Relaxed crystal structures

LaTiNbO6 (Pna21), relaxed in r2SCANh:
{"group": "Pna2_1", "cell": {"a": 10.952, "b": 5.443, "c": 7.551}, "sites": [["La", "4a", 0.0408, 0.0418, 0], ["Ti", "4a", 0.1408, 0.5331, 0.2622], ["Nb", "4a", 0.1475, 0.5348, 0.7487], ["O", "4a", 0.0265, 0.2739, 0.714], ["O", "4a", 0.0275, 0.272, 0.2843], ["O", "4a", 0.1246, 0.6474, 0.4965], ["O", "4a", 0.144, 0.4607, -0.0017], ["O", "4a", 0.2094, 0.8657, 0.1945], ["O", "4a", 0.2122, 0.8711, 0.8009]]}

La8Ti7IrNb7MoO48 (P1), relaxed in r2SCANh:
{"group": "P1", "cell": {"a": 10.982, "b": 10.85, "c": 7.587, "alpha": 89.98, "beta": 90.06, "gamma": 89.74}, "sites": [["La", "1a", 0.041, 0.021, 0], ["La", "1a", 0.0412, 0.5145, -0.004], ["La", "1a", 0.956, 0.4785, 0.4971], ["La", "1a", 0.9573, 0.9743, 0.4997], ["La", "1a", 0.5349, 0.2271, -0.0061], ["La", "1a", 0.5416, 0.728, -0.0082], ["La", "1a", 0.454, 0.2709, 0.4941], ["La", "1a", 0.4558, 0.7692, 0.4967], ["Ir", "1a", 0.1272, 0.2734, 0.2428], ["Ti", "1a", 0.1381, 0.7645, 0.2634], ["Ti", "1a", 0.8572, 0.2271, 0.7745], ["Ti", "1a", 0.8587, 0.7292, 0.7622], ["Ti", "1a", 0.6377, 0.4828, 0.263], ["Ti", "1a", 0.6259, 0.9747, 0.2574], ["Ti", "1a", 0.3565, 0.0156, 0.7583], ["Ti", "1a", 0.3557, 0.5124, 0.7399], ["Nb", "1a", 0.1428, 0.2652, 0.7361], ["Nb", "1a", 0.1457, 0.7645, 0.7512], ["Mo", "1a", 0.8436, 0.2228, 0.2601], ["Nb", "1a", 0.8514, 0.7296, 0.2458], ["Nb", "1a", 0.646, 0.4796, 0.7482], ["Nb", "1a", 0.6448, 0.9817, 0.7465], ["Nb", "1a", 0.3444, 0.0231, 0.2488], ["Nb", "1a", 0.3549, 0.5216, 0.2291], ["O", "1a", 0.0185, 0.1335, 0.7109], ["O", "1a", 0.0249, 0.633, 0.7123], ["O", "1a", 0.9621, 0.3538, 0.2066], ["O", "1a", 0.9727, 0.8596, 0.2108], ["O", "1a", 0.523, 0.1114, 0.7084], ["O", "1a", 0.5267, 0.611, 0.7093], ["O", "1a", 0.4786, 0.387, 0.2112], ["O", "1a", 0.4765, 0.8862, 0.2094], ["O", "1a", 0.0099, 0.132, 0.283], ["O", "1a", 0.0275, 0.6308, 0.2794], ["O", "1a", 0.9663, 0.3617, 0.7808], ["O", "1a", 0.9716, 0.8609, 0.7829], ["O", "1a", 0.5239, 0.1134, 0.2789], ["O", "1a", 0.5288, 0.6146, 0.2808], ["O", "1a", 0.471, 0.3836, 0.7789], ["O", "1a", 0.4731, 0.8838, 0.7775], ["O", "1a", 0.116, 0.3237, 0.4992], ["O", "1a", 0.1215, 0.8194, 0.4934], ["O", "1a", 0.87, 0.1729, 0.9973], ["O", "1a", 0.8755, 0.6721, 0.9923], ["O", "1a", 0.6256, 0.423, 0.491], ["O", "1a", 0.6239, 0.9251, 0.4892], ["O", "1a", 0.3738, 0.0684, 0.9894], ["O", "1a", 0.3767, 0.5743, 0.9929], ["O", "1a", 0.1391, 0.2292, 0.9844], ["O", "1a", 0.1432, 0.7256, 0.9952], ["O", "1a", 0.8463, 0.2683, 0.4875], ["O", "1a", 0.8556, 0.7652, 0.493], ["O", "1a", 0.6422, 0.0193, 0.9917], ["O", "1a", 0.6434, 0.5168, 0.9942], ["O", "1a", 0.3577, 0.4803, 0.498], ["O", "1a", 0.3544, 0.9756, 0.4922], ["O", "1a", 0.219, 0.4288, 0.1933], ["O", "1a", 0.2058, 0.9321, 0.1923], ["O", "1a", 0.7868, 0.0664, 0.6875], ["O", "1a", 0.7886, 0.5643, 0.6916], ["O", "1a", 0.7132, 0.3103, 0.1905], ["O", "1a", 0.7097, 0.815, 0.1873], ["O", "1a", 0.2871, 0.1781, 0.6861], ["O", "1a", 0.2895, 0.6822, 0.6921], ["O", "1a", 0.2109, 0.4343, 0.7958], ["O", "1a", 0.2099, 0.9326, 0.7961], ["O", "1a", 0.7838, 0.0674, 0.2955], ["O", "1a", 0.7876, 0.5612, 0.2951], ["O", "1a", 0.7084, 0.3103, 0.7985], ["O", "1a", 0.7122, 0.8132, 0.7954], ["O", "1a", 0.2889, 0.1844, 0.2928], ["O", "1a", 0.2873, 0.6853, 0.2987]]}

La8Ti7IrNb7WO48 (P1), relaxed in r2SCANh:
{"group": "P1", "cell": {"a": 10.986, "b": 10.855, "c": 7.581, "alpha": 89.98, "beta": 90.1, "gamma": 89.73}, "sites": [["La", "1a", 0.043, 0.023, 0.003], ["La", "1a", 0.043, 0.5179, 0.0001], ["La", "1a", 0.9569, 0.4815, 0.5011], ["La", "1a", 0.9575, 0.9765, 0.5041], ["La", "1a", 0.5361, 0.23, -0.0012], ["La", "1a", 0.5427, 0.7308, -0.003], ["La", "1a", 0.4552, 0.2737, 0.4986], ["La", "1a", 0.4572, 0.772, 0.5009], ["Ir", "1a", 0.1287, 0.2763, 0.247], ["Ti", "1a", 0.1392, 0.7673, 0.2672], ["Ti", "1a", 0.8581, 0.2313, 0.7741], ["Ti", "1a", 0.8597, 0.7321, 0.7659], ["Ti", "1a", 0.639, 0.4847, 0.2674], ["Ti", "1a", 0.6274, 0.978, 0.2626], ["Ti", "1a", 0.3579, 0.0182, 0.7625], ["Ti", "1a", 0.3567, 0.515, 0.7447], ["Nb", "1a", 0.1442, 0.2676, 0.7401], ["Nb", "1a", 0.147, 0.7673, 0.7545], ["W", "1a", 0.8473, 0.2252, 0.2593], ["Nb", "1a", 0.8524, 0.7322, 0.2495], ["Nb", "1a", 0.647, 0.483, 0.7525], ["Nb", "1a", 0.646, 0.9845, 0.7515], ["Nb", "1a", 0.3456, 0.0257, 0.2531], ["Nb", "1a", 0.3562, 0.5244, 0.2338], ["O", "1a", 0.02, 0.1361, 0.7149], ["O", "1a", 0.0262, 0.6359, 0.7165], ["O", "1a", 0.9628, 0.3593, 0.2097], ["O", "1a", 0.9735, 0.8625, 0.2151], ["O", "1a", 0.5242, 0.1141, 0.713], ["O", "1a", 0.528, 0.6141, 0.7139], ["O", "1a", 0.4794, 0.3897, 0.2156], ["O", "1a", 0.4774, 0.8889, 0.2141], ["O", "1a", 0.0108, 0.1338, 0.2864], ["O", "1a", 0.0287, 0.6339, 0.2837], ["O", "1a", 0.9672, 0.3644, 0.7848], ["O", "1a", 0.9726, 0.8637, 0.7872], ["O", "1a", 0.5246, 0.116, 0.2839], ["O", "1a", 0.5297, 0.6169, 0.2852], ["O", "1a", 0.4723, 0.3866, 0.7836], ["O", "1a", 0.4744, 0.8866, 0.7823], ["O", "1a", 0.1174, 0.3266, 0.5035], ["O", "1a", 0.1225, 0.8224, 0.4978], ["O", "1a", 0.8715, 0.1775, 0.0029], ["O", "1a", 0.8765, 0.6749, 0.9968], ["O", "1a", 0.6265, 0.4259, 0.496], ["O", "1a", 0.6251, 0.9276, 0.4944], ["O", "1a", 0.3749, 0.0712, 0.994], ["O", "1a", 0.3776, 0.5772, 0.9972], ["O", "1a", 0.14, 0.2319, 0.9885], ["O", "1a", 0.1443, 0.7289, 0.9996], ["O", "1a", 0.85, 0.2704, 0.4914], ["O", "1a", 0.8567, 0.7678, 0.4977], ["O", "1a", 0.6431, 0.0222, 0.9967], ["O", "1a", 0.6446, 0.5193, 0.9987], ["O", "1a", 0.3588, 0.4832, 0.5026], ["O", "1a", 0.3555, 0.9782, 0.497], ["O", "1a", 0.2205, 0.4313, 0.1981], ["O", "1a", 0.2068, 0.9349, 0.1966], ["O", "1a", 0.7883, 0.069, 0.6935], ["O", "1a", 0.7898, 0.5671, 0.6962], ["O", "1a", 0.7134, 0.3129, 0.1956], ["O", "1a", 0.7107, 0.8178, 0.1922], ["O", "1a", 0.2885, 0.1809, 0.6906], ["O", "1a", 0.2908, 0.6849, 0.6966], ["O", "1a", 0.2122, 0.4368, 0.8002], ["O", "1a", 0.2111, 0.9354, 0.8005], ["O", "1a", 0.7836, 0.0701, 0.2997], ["O", "1a", 0.7884, 0.5641, 0.2999], ["O", "1a", 0.7101, 0.3129, 0.8021], ["O", "1a", 0.7134, 0.816, 0.8003], ["O", "1a", 0.2899, 0.1871, 0.2972], ["O", "1a", 0.2883, 0.6882, 0.3031]]}

La8RhTi7Nb7MoO48 (P1), relaxed in r2SCANh:
{"group": "P1", "cell": {"a": 10.973, "b": 10.875, "c": 7.569, "alpha": 89.93, "beta": 90.1, "gamma": 89.92}, "sites": [["La", "1a", 0.041, 0.021, 0], ["La", "1a", 0.0467, 0.5274, -0.002], ["La", "1a", 0.9556, 0.4769, 0.5], ["La", "1a", 0.9625, 0.9849, 0.4998], ["La", "1a", 0.5591, 0.2273, 0.0025], ["La", "1a", 0.5515, 0.7287, -0.001], ["La", "1a", 0.474, 0.2698, 0.5017], ["La", "1a", 0.4648, 0.7736, 0.5046], ["Mo", "1a", 0.1534, 0.2818, 0.2694], ["Ti", "1a", 0.1462, 0.7687, 0.2647], ["Ti", "1a", 0.87, 0.2362, 0.7577], ["Ti", "1a", 0.8663, 0.735, 0.7633], ["Ti", "1a", 0.6603, 0.4681, 0.2453], ["Ti", "1a", 0.6533, 0.9856, 0.26], ["Ti", "1a", 0.3655, 0.0192, 0.7626], ["Ti", "1a", 0.3689, 0.5176, 0.7671], ["Nb", "1a", 0.1576, 0.2681, 0.7651], ["Nb", "1a", 0.1538, 0.7698, 0.7477], ["Rh", "1a", 0.8757, 0.2252, 0.249], ["Nb", "1a", 0.8589, 0.7338, 0.2525], ["Nb", "1a", 0.6542, 0.4809, 0.742], ["Nb", "1a", 0.6549, 0.982, 0.7452], ["Nb", "1a", 0.3635, 0.0112, 0.243], ["Nb", "1a", 0.3763, 0.5248, 0.2567], ["O", "1a", 0.0399, 0.1392, 0.7134], ["O", "1a", 0.0319, 0.6393, 0.713], ["O", "1a", 0.9946, 0.3644, 0.2119], ["O", "1a", 0.9781, 0.8659, 0.2163], ["O", "1a", 0.5351, 0.1143, 0.7158], ["O", "1a", 0.53, 0.6138, 0.7159], ["O", "1a", 0.483, 0.3838, 0.2134], ["O", "1a", 0.4731, 0.8802, 0.2119], ["O", "1a", 0.0414, 0.1451, 0.288], ["O", "1a", 0.0334, 0.6378, 0.2851], ["O", "1a", 0.9878, 0.3666, 0.7866], ["O", "1a", 0.9785, 0.8671, 0.7815], ["O", "1a", 0.5314, 0.1121, 0.2819], ["O", "1a", 0.5275, 0.6148, 0.2859], ["O", "1a", 0.4814, 0.3862, 0.7856], ["O", "1a", 0.4768, 0.8874, 0.7846], ["O", "1a", 0.1389, 0.3299, 0.4951], ["O", "1a", 0.13, 0.8273, 0.4966], ["O", "1a", 0.8879, 0.1757, 0.9909], ["O", "1a", 0.8823, 0.6803, 0.9964], ["O", "1a", 0.6319, 0.4301, 0.4998], ["O", "1a", 0.629, 0.9259, 0.4984], ["O", "1a", 0.3819, 0.0771, 0.9976], ["O", "1a", 0.3814, 0.5734, 0.9976], ["O", "1a", 0.1583, 0.2264, 0.004], ["O", "1a", 0.1491, 0.7344, 0.9974], ["O", "1a", 0.8709, 0.2712, 0.5119], ["O", "1a", 0.8616, 0.7721, 0.4983], ["O", "1a", 0.649, 0.0155, 0.9988], ["O", "1a", 0.6496, 0.5215, 1.0007], ["O", "1a", 0.3624, 0.4762, 0.4968], ["O", "1a", 0.3632, 0.9853, 0.4956], ["O", "1a", 0.2191, 0.429, 0.1896], ["O", "1a", 0.214, 0.9362, 0.1951], ["O", "1a", 0.7983, 0.0656, 0.6978], ["O", "1a", 0.7968, 0.5696, 0.6966], ["O", "1a", 0.7201, 0.3187, 0.2005], ["O", "1a", 0.7143, 0.8162, 0.1975], ["O", "1a", 0.2992, 0.1875, 0.6916], ["O", "1a", 0.2951, 0.6825, 0.6943], ["O", "1a", 0.2209, 0.4356, 0.8045], ["O", "1a", 0.2197, 0.938, 0.7997], ["O", "1a", 0.7903, 0.0644, 0.3013], ["O", "1a", 0.7973, 0.5642, 0.2985], ["O", "1a", 0.7208, 0.3186, 0.8034], ["O", "1a", 0.7179, 0.8137, 0.8002], ["O", "1a", 0.2892, 0.1897, 0.3007], ["O", "1a", 0.2908, 0.6846, 0.3035]]}

La8Ti7IrNb8O47F (P1), relaxed in r2SCANh:
{"group": "P1", "cell": {"a": 11.001, "b": 10.874, "c": 7.575, "alpha": 89.98, "beta": 90.12, "gamma": 89.68}, "sites": [["La", "1a", 0.043, 0.023, 0.003], ["La", "1a", 0.0498, 0.5214, 0.0055], ["La", "1a", 0.957, 0.4827, 0.4943], ["La", "1a", 0.9586, 0.9758, 0.4989], ["La", "1a", 0.5388, 0.2281, -0.0001], ["La", "1a", 0.5425, 0.7268, 0.0004], ["La", "1a", 0.4589, 0.2716, 0.496], ["La", "1a", 0.4585, 0.7681, 0.4972], ["Ir", "1a", 0.1286, 0.275, 0.2475], ["Ti", "1a", 0.1422, 0.7676, 0.2644], ["Ti", "1a", 0.8484, 0.216, 0.7617], ["Ti", "1a", 0.8615, 0.7308, 0.7643], ["Ti", "1a", 0.6426, 0.4788, 0.2639], ["Ti", "1a", 0.6337, 0.9781, 0.2659], ["Ti", "1a", 0.359, 0.0143, 0.7638], ["Ti", "1a", 0.3579, 0.5118, 0.7438], ["Nb", "1a", 0.1514, 0.2632, 0.7377], ["Nb", "1a", 0.1478, 0.7662, 0.7508], ["Nb", "1a", 0.8499, 0.2268, 0.2576], ["Nb", "1a", 0.8534, 0.7314, 0.247], ["Nb", "1a", 0.6481, 0.4815, 0.7502], ["Nb", "1a", 0.6414, 0.9774, 0.753], ["Nb", "1a", 0.3481, 0.022, 0.2542], ["Nb", "1a", 0.3578, 0.5216, 0.2336], ["O", "1a", 0.0195, 0.1405, 0.7125], ["O", "1a", 0.0279, 0.6344, 0.7167], ["O", "1a", 0.9661, 0.3663, 0.2077], ["O", "1a", 0.9739, 0.8612, 0.2131], ["O", "1a", 0.5246, 0.1101, 0.712], ["O", "1a", 0.5277, 0.611, 0.7136], ["O", "1a", 0.4775, 0.3864, 0.2142], ["O", "1a", 0.4773, 0.8861, 0.2135], ["O", "1a", 0.0153, 0.1284, 0.2849], ["O", "1a", 0.0303, 0.6338, 0.2827], ["F", "1a", 0.9648, 0.3694, 0.7897], ["O", "1a", 0.9724, 0.8625, 0.7855], ["O", "1a", 0.5248, 0.1125, 0.284], ["O", "1a", 0.5287, 0.6127, 0.2828], ["O", "1a", 0.4722, 0.3837, 0.7832], ["O", "1a", 0.4756, 0.8831, 0.7834], ["O", "1a", 0.1169, 0.3268, 0.5063], ["O", "1a", 0.1235, 0.8217, 0.497], ["O", "1a", 0.8726, 0.176, -0.0074], ["O", "1a", 0.8785, 0.6731, 0.9963], ["O", "1a", 0.6258, 0.4253, 0.4956], ["O", "1a", 0.6243, 0.9226, 0.496], ["O", "1a", 0.3756, 0.0693, 0.9922], ["O", "1a", 0.3759, 0.5744, 0.996], ["O", "1a", 0.1398, 0.2329, 0.9869], ["O", "1a", 0.1454, 0.7288, 0.9988], ["O", "1a", 0.8552, 0.273, 0.4998], ["O", "1a", 0.8585, 0.7647, 0.497], ["O", "1a", 0.6435, 0.0185, 0.9951], ["O", "1a", 0.6449, 0.5175, 0.9966], ["O", "1a", 0.3593, 0.4804, 0.5027], ["O", "1a", 0.3562, 0.9742, 0.4978], ["O", "1a", 0.2205, 0.4299, 0.2008], ["O", "1a", 0.2085, 0.9323, 0.1949], ["O", "1a", 0.787, 0.0644, 0.6901], ["O", "1a", 0.7918, 0.5636, 0.6957], ["O", "1a", 0.708, 0.3139, 0.1942], ["O", "1a", 0.7112, 0.8156, 0.1921], ["O", "1a", 0.2916, 0.1781, 0.6876], ["O", "1a", 0.2907, 0.6828, 0.6955], ["O", "1a", 0.2116, 0.4333, 0.7983], ["O", "1a", 0.2114, 0.9345, 0.7996], ["O", "1a", 0.7822, 0.0642, 0.302], ["O", "1a", 0.7883, 0.5633, 0.2985], ["O", "1a", 0.7095, 0.3097, 0.7981], ["O", "1a", 0.7136, 0.8117, 0.8006], ["O", "1a", 0.2895, 0.1828, 0.2978], ["O", "1a", 0.2884, 0.686, 0.3026]]}

La8Ti7IrNb7WO48 (P1), relaxed in r2SCANh:
{"group": "P1", "cell": {"a": 10.972, "b": 9.315, "c": 9.321, "alpha": 71.38, "beta": 90.21, "gamma": 89.95}, "sites": [["La", "1a", 0.041, 0.021, 0.979], ["La", "1a", 0.0429, 0.516, 0.4824], ["La", "1a", 0.9556, 0.7266, 0.773], ["La", "1a", 0.9566, 0.2275, 0.2723], ["La", "1a", 0.5381, 0.2269, 0.7706], ["La", "1a", 0.5382, 0.7266, 0.2696], ["La", "1a", 0.4533, 0.5195, 0.9781], ["La", "1a", 0.4577, 0.0198, 0.4789], ["Ir", "1a", 0.1287, 0.3962, 0.8505], ["Ti", "1a", 0.1407, 0.8896, 0.3627], ["Ti", "1a", 0.8583, 0.612, 0.1492], ["Ti", "1a", 0.8571, 0.1132, 0.6546], ["Ti", "1a", 0.6369, 0.6105, 0.6534], ["Ti", "1a", 0.6308, 0.1141, 0.1513], ["Ti", "1a", 0.3552, 0.3849, 0.3595], ["Ti", "1a", 0.3568, 0.887, 0.8594], ["Nb", "1a", 0.1445, 0.6389, 0.1021], ["Nb", "1a", 0.1441, 0.1349, 0.6055], ["Nb", "1a", 0.8481, 0.3517, 0.9023], ["W", "1a", 0.8521, 0.8517, 0.3949], ["Nb", "1a", 0.6456, 0.8568, 0.8946], ["Nb", "1a", 0.6455, 0.3576, 0.3934], ["Nb", "1a", 0.3463, 0.1426, 0.0951], ["Nb", "1a", 0.3549, 0.6395, 0.5961], ["O", "1a", 0.0223, 0.4941, 0.2253], ["O", "1a", 0.0223, 0.9885, 0.7215], ["O", "1a", 0.9654, 0.4684, 0.7421], ["O", "1a", 0.966, 0.9618, 0.2471], ["O", "1a", 0.5254, 0.4672, 0.2436], ["O", "1a", 0.5257, 0.9685, 0.7454], ["O", "1a", 0.4779, 0.4945, 0.7195], ["O", "1a", 0.4761, 0.994, 0.2205], ["O", "1a", 0.0151, 0.2689, 0.0153], ["O", "1a", 0.0223, 0.7754, 0.5074], ["O", "1a", 0.9698, 0.7562, 0.0313], ["O", "1a", 0.9684, 0.2516, 0.5289], ["O", "1a", 0.5252, 0.2564, 0.0282], ["O", "1a", 0.5276, 0.7555, 0.5277], ["O", "1a", 0.473, 0.7747, 0.0063], ["O", "1a", 0.4718, 0.2765, 0.5069], ["O", "1a", 0.1205, 0.5705, 0.9339], ["O", "1a", 0.1193, 0.0686, 0.4247], ["O", "1a", 0.8736, 0.6763, 0.3268], ["O", "1a", 0.8724, 0.1718, 0.8231], ["O", "1a", 0.6262, 0.6726, 0.8219], ["O", "1a", 0.6243, 0.1706, 0.3243], ["O", "1a", 0.3753, 0.5715, 0.4249], ["O", "1a", 0.3745, 0.0679, 0.9276], ["O", "1a", 0.1415, 0.7288, 0.2752], ["O", "1a", 0.14, 0.2244, 0.7624], ["O", "1a", 0.8536, 0.519, 0.9825], ["O", "1a", 0.8537, 0.0075, 0.4783], ["O", "1a", 0.6433, 0.5174, 0.4791], ["O", "1a", 0.6428, 0.0165, 0.9816], ["O", "1a", 0.3571, 0.73, 0.7713], ["O", "1a", 0.3553, 0.2275, 0.2726], ["O", "1a", 0.2182, 0.5289, 0.6698], ["O", "1a", 0.2054, 0.0299, 0.1659], ["O", "1a", 0.7888, 0.4138, 0.282], ["O", "1a", 0.7882, 0.9116, 0.7805], ["O", "1a", 0.7081, 0.4114, 0.7819], ["O", "1a", 0.7138, 0.9074, 0.2865], ["O", "1a", 0.2886, 0.5298, 0.1679], ["O", "1a", 0.2897, 0.0267, 0.6648], ["O", "1a", 0.2112, 0.8348, 0.9676], ["O", "1a", 0.2102, 0.3326, 0.4638], ["O", "1a", 0.7822, 0.2128, 0.0887], ["O", "1a", 0.7876, 0.7162, 0.5802], ["O", "1a", 0.7115, 0.7136, 0.0893], ["O", "1a", 0.7102, 0.2108, 0.5867], ["O", "1a", 0.2903, 0.3327, 0.9661], ["O", "1a", 0.2865, 0.8369, 0.4657]]}

La8Ti7IrNb7MoO48 (P1), relaxed in r2SCANh:
{"group": "P1", "cell": {"a": 10.963, "b": 9.326, "c": 9.325, "alpha": 71.19, "beta": 90.17, "gamma": 89.88}, "sites": [["La", "1a", 0.041, 0.021, 0.979], ["La", "1a", 0.042, 0.5172, 0.4802], ["La", "1a", 0.9562, 0.7266, 0.7739], ["La", "1a", 0.9601, 0.2272, 0.2722], ["La", "1a", 0.54, 0.2266, 0.7701], ["La", "1a", 0.5415, 0.7291, 0.2679], ["La", "1a", 0.4544, 0.5181, 0.9784], ["La", "1a", 0.4587, 0.0178, 0.4801], ["Ir", "1a", 0.1335, 0.3985, 0.849], ["Ti", "1a", 0.1358, 0.8894, 0.3625], ["Ti", "1a", 0.8599, 0.6123, 0.1541], ["Ti", "1a", 0.8587, 0.1136, 0.6512], ["Ti", "1a", 0.6413, 0.6099, 0.6553], ["Ti", "1a", 0.6344, 0.112, 0.1536], ["Ti", "1a", 0.356, 0.3786, 0.3559], ["Ti", "1a", 0.3585, 0.8848, 0.8573], ["Nb", "1a", 0.1455, 0.6399, 0.1019], ["Nb", "1a", 0.1459, 0.1361, 0.6057], ["Nb", "1a", 0.8498, 0.3522, 0.9014], ["Nb", "1a", 0.8505, 0.8553, 0.3957], ["Nb", "1a", 0.6472, 0.8565, 0.8946], ["Nb", "1a", 0.6461, 0.3579, 0.3937], ["Nb", "1a", 0.3488, 0.1386, 0.092], ["Mo", "1a", 0.3577, 0.6404, 0.5937], ["O", "1a", 0.0241, 0.4933, 0.2246], ["O", "1a", 0.0244, 0.9899, 0.7214], ["O", "1a", 0.9695, 0.4685, 0.7417], ["O", "1a", 0.9747, 0.9642, 0.2477], ["O", "1a", 0.5232, 0.4681, 0.2453], ["O", "1a", 0.5265, 0.9682, 0.7445], ["O", "1a", 0.4753, 0.4958, 0.718], ["O", "1a", 0.4748, 0.9933, 0.2213], ["O", "1a", 0.0193, 0.272, 0.0104], ["O", "1a", 0.0276, 0.7723, 0.5112], ["O", "1a", 0.9721, 0.7556, 0.0315], ["O", "1a", 0.9711, 0.2533, 0.5281], ["O", "1a", 0.5258, 0.2545, 0.028], ["O", "1a", 0.5231, 0.7525, 0.5301], ["O", "1a", 0.473, 0.7743, 0.0063], ["O", "1a", 0.4719, 0.2759, 0.5073], ["O", "1a", 0.124, 0.5707, 0.9339], ["O", "1a", 0.1243, 0.0682, 0.4257], ["O", "1a", 0.8749, 0.6703, 0.326], ["O", "1a", 0.8739, 0.1727, 0.8215], ["O", "1a", 0.6247, 0.6718, 0.8228], ["O", "1a", 0.6229, 0.1726, 0.3228], ["O", "1a", 0.3738, 0.5733, 0.4334], ["O", "1a", 0.3749, 0.0682, 0.9249], ["O", "1a", 0.1444, 0.7276, 0.2762], ["O", "1a", 0.1431, 0.225, 0.7638], ["O", "1a", 0.8552, 0.5172, 0.9803], ["O", "1a", 0.8547, 0.0155, 0.4795], ["O", "1a", 0.6425, 0.5186, 0.4779], ["O", "1a", 0.6428, 0.0162, 0.98], ["O", "1a", 0.3595, 0.7299, 0.7687], ["O", "1a", 0.3544, 0.2256, 0.2752], ["O", "1a", 0.2301, 0.5288, 0.6787], ["O", "1a", 0.2087, 0.0279, 0.1656], ["O", "1a", 0.7888, 0.412, 0.2809], ["O", "1a", 0.7896, 0.9118, 0.7812], ["O", "1a", 0.708, 0.4118, 0.7811], ["O", "1a", 0.708, 0.91, 0.2825], ["O", "1a", 0.2902, 0.5305, 0.1703], ["O", "1a", 0.2913, 0.0264, 0.6641], ["O", "1a", 0.2125, 0.8345, 0.9662], ["O", "1a", 0.2113, 0.3348, 0.4654], ["O", "1a", 0.7853, 0.2114, 0.0884], ["O", "1a", 0.7867, 0.7125, 0.588], ["O", "1a", 0.7119, 0.7127, 0.0883], ["O", "1a", 0.7105, 0.2128, 0.5865], ["O", "1a", 0.2917, 0.3327, 0.969], ["O", "1a", 0.2877, 0.8276, 0.4742]]}
